Relaxed structures: Fm-3m Cu(100) on I4mm BaSrTi2O6(110) [perovskite (100)]

5 cells of Cu(100) on 1 of BaSrTi2O6(110), with [031] along [1-11]; the film is strained by −0.7% and −1.2% in the plane and +1.3% along its normal. The learned potential PET-MAD placed the film on the substrate, for up to three pairs of terminations. DFT then relaxed up to 6 Å on each side of the interface, with the rest of the substrate held and the rest of the film rigid, and the same atoms of each slab alone.

The interface (Ba5Cu35O30Sr5Ti10), relaxed in r2SCAN+rVV10:
85
Lattice="5.5915 0 0 -0.0288 5.5914 0 0 0 44.8" pbc="T T F"
O 2.719 0.034 7.167
Ba 2.768 2.816 7.156
O 5.54 2.867 7.167
Sr 0 0.008 7.441
Ti 2.793 0.007 9.064
O 4.146 1.434 9.075
O 1.347 1.451 9.092
Ti -0.013 2.805 9.064
O 1.335 4.23 9.108
O 4.117 4.235 9.089
Ba 5.572 0.024 11.121
O 2.752 0.059 11.094
Sr 2.778 2.807 11.117
O 5.513 2.838 11.094
O 4.134 1.45 13.045
O 1.331 1.457 13.05
Ti -0.013 2.795 13.05
O 1.324 4.246 13.055
O 4.112 4.253 13.05
Ti 2.768 5.59 13.05
O 2.739 0.049 15.022
Sr 5.584 0.007 15.022
Ba 2.758 2.819 15.022
O 5.528 2.852 15.022
O 1.331 1.457 16.994
O 4.134 1.45 16.999
Ti -0.013 2.795 16.994
O 1.324 4.246 16.989
O 4.112 4.253 16.994
Ti 2.768 5.59 16.994
Ba 5.568 0.024 18.966
O 2.747 0.056 18.966
Sr 2.774 2.803 18.966
O 5.521 2.845 18.966
O 4.153 1.443 20.945
O 1.344 1.477 20.944
Ti 5.564 2.79 20.903
O 4.099 4.241 20.935
Ti 2.757 5.584 20.895
O 1.313 4.266 20.954
O 2.754 0.053 22.912
Ba 2.744 2.819 22.908
O 5.523 2.879 22.947
Sr 5.547 5.583 22.893
Ti 5.547 2.747 24.845
Ti 2.762 5.573 24.79
O 1.144 1.279 24.872
O 1.521 4.115 24.946
O 4.302 4.491 24.903
O 3.964 1.646 24.951
Cu 1.086 0.767 26.899
Cu 3.449 1.727 26.913
Cu 2.022 3.961 26.92
Cu 4.431 4.936 26.908
Cu 5.533 2.851 27.379
Cu 2.758 0.055 28.669
Cu 4.966 1.093 28.818
Cu 1.703 2.263 28.816
Cu 3.78 3.438 28.818
Cu 0.52 4.607 28.823
Cu 1.091 0.626 30.614
Cu 3.32 1.718 30.61
Cu 5.539 2.849 30.573
Cu 2.165 3.984 30.61
Cu 4.393 5.075 30.614
Cu 2.757 0.055 32.409
Cu 4.988 1.173 32.409
Cu 1.627 2.292 32.409
Cu 3.858 3.41 32.409
Cu 0.497 4.528 32.409
Cu 1.077 0.615 34.186
Cu 3.308 1.734 34.186
Cu 5.538 2.852 34.186
Cu 2.178 3.97 34.186
Cu 4.409 5.088 34.186
Cu 2.755 0.054 35.984
Cu 4.986 1.173 35.984
Cu 1.625 2.291 35.984
Cu 3.856 3.409 35.984
Cu 0.495 4.528 35.984
Cu 1.074 0.614 37.724
Cu 3.305 1.732 37.724
Cu 5.536 2.85 37.724
Cu 2.175 3.969 37.724
Cu 4.406 5.087 37.724

The strained slab of Fm-3m Cu(100) alone (Cu35), relaxed in r2SCAN+rVV10:
35
Lattice="5.5915 0 0 -0.0288 5.5914 0 0 0 24" pbc="T T F"
Cu 1.081 0.614 6.649
Cu 3.312 1.732 6.649
Cu 5.543 2.85 6.648
Cu 2.182 3.969 6.649
Cu 4.413 5.087 6.649
Cu 2.762 0.055 8.4
Cu 4.992 1.173 8.4
Cu 1.632 2.291 8.4
Cu 3.863 3.41 8.4
Cu 0.502 4.528 8.4
Cu 1.081 0.614 10.202
Cu 3.312 1.732 10.202
Cu 5.543 2.85 10.202
Cu 2.182 3.969 10.202
Cu 4.413 5.087 10.202
Cu 2.762 0.054 12.002
Cu 4.993 1.173 12.002
Cu 1.632 2.291 12.002
Cu 3.863 3.409 12.002
Cu 0.503 4.528 12.002
Cu 1.082 0.615 13.78
Cu 3.313 1.733 13.78
Cu 5.544 2.851 13.78
Cu 2.183 3.97 13.78
Cu 4.414 5.088 13.78
Cu 2.76 0.054 15.577
Cu 4.991 1.172 15.577
Cu 1.631 2.291 15.577
Cu 3.861 3.409 15.577
Cu 0.501 4.527 15.577
Cu 1.079 0.613 17.318
Cu 3.31 1.732 17.318
Cu 5.541 2.85 17.318
Cu 2.18 3.968 17.318
Cu 4.411 5.087 17.318

The interface (Ba5Cu35O30Sr5Ti10), relaxed in r2SCAN+rVV10:
85
Lattice="5.5915 0 0 -0.0288 5.5914 0 0 0 44.8" pbc="T T F"
O 4.052 1.434 6.887
O 1.283 1.476 6.894
O 1.266 4.208 6.882
O 4.03 4.243 6.899
Ti 2.86 0.03 7
Ti 0.057 2.826 6.997
Sr 2.8 2.828 8.721
Ba 5.584 0.033 8.801
O 2.732 0.042 8.858
O 5.501 2.837 8.857
O 1.295 1.448 10.842
O 4.104 1.436 10.824
O 1.292 4.233 10.839
O 4.089 4.255 10.83
Ti 2.846 0.019 10.851
Ti 0.034 2.813 10.851
O 2.739 0.049 12.796
Sr 5.584 0.007 12.796
Ba 2.758 2.819 12.796
O 5.528 2.852 12.796
O 1.331 1.457 14.768
O 4.134 1.45 14.773
Ti -0.013 2.795 14.768
O 1.324 4.246 14.763
O 4.112 4.253 14.768
Ti 2.768 5.59 14.768
Ba 5.568 0.024 16.74
O 2.747 0.056 16.74
Sr 2.774 2.803 16.74
O 5.521 2.845 16.74
O 1.331 1.457 18.712
O 4.134 1.45 18.706
Ti -0.013 2.795 18.712
O 1.324 4.246 18.717
O 4.112 4.253 18.712
Ti 2.768 5.59 18.712
O 2.743 0.048 20.653
Sr 5.576 0.013 20.653
Ba 2.754 2.822 20.654
O 5.533 2.85 20.693
Ti 2.772 0.012 22.702
O 1.329 1.453 22.651
O 4.156 1.456 22.655
Ti 5.552 2.809 22.656
O 1.329 4.226 22.66
O 4.14 4.234 22.662
Sr 2.747 2.812 24.399
O 2.75 0.07 24.535
Ba 5.558 0.029 24.561
O 5.543 2.831 24.724
Cu 5.562 2.834 26.758
Cu 3.343 1.717 27.349
Cu 2.201 3.953 27.346
Cu 1.128 0.615 27.389
Cu 4.418 5.058 27.396
Cu 5.035 1.194 29.042
Cu 1.631 2.302 29.048
Cu 3.915 3.37 29.05
Cu 0.513 4.479 29.043
Cu 2.787 0.041 29.106
Cu 1.101 0.599 30.859
Cu 3.336 1.723 30.86
Cu 5.569 2.837 30.865
Cu 2.21 3.95 30.86
Cu 4.445 5.075 30.859
Cu 2.788 0.041 32.666
Cu 5.019 1.159 32.666
Cu 1.658 2.278 32.666
Cu 3.889 3.396 32.666
Cu 0.528 4.514 32.666
Cu 1.108 0.601 34.443
Cu 3.338 1.72 34.443
Cu 5.569 2.838 34.443
Cu 2.209 3.956 34.443
Cu 4.439 5.074 34.443
Cu 2.786 0.041 36.24
Cu 5.017 1.159 36.24
Cu 1.656 2.277 36.24
Cu 3.887 3.395 36.24
Cu 0.526 4.514 36.24
Cu 1.105 0.6 37.981
Cu 3.336 1.718 37.981
Cu 5.567 2.836 37.981
Cu 2.206 3.955 37.981
Cu 4.437 5.073 37.981
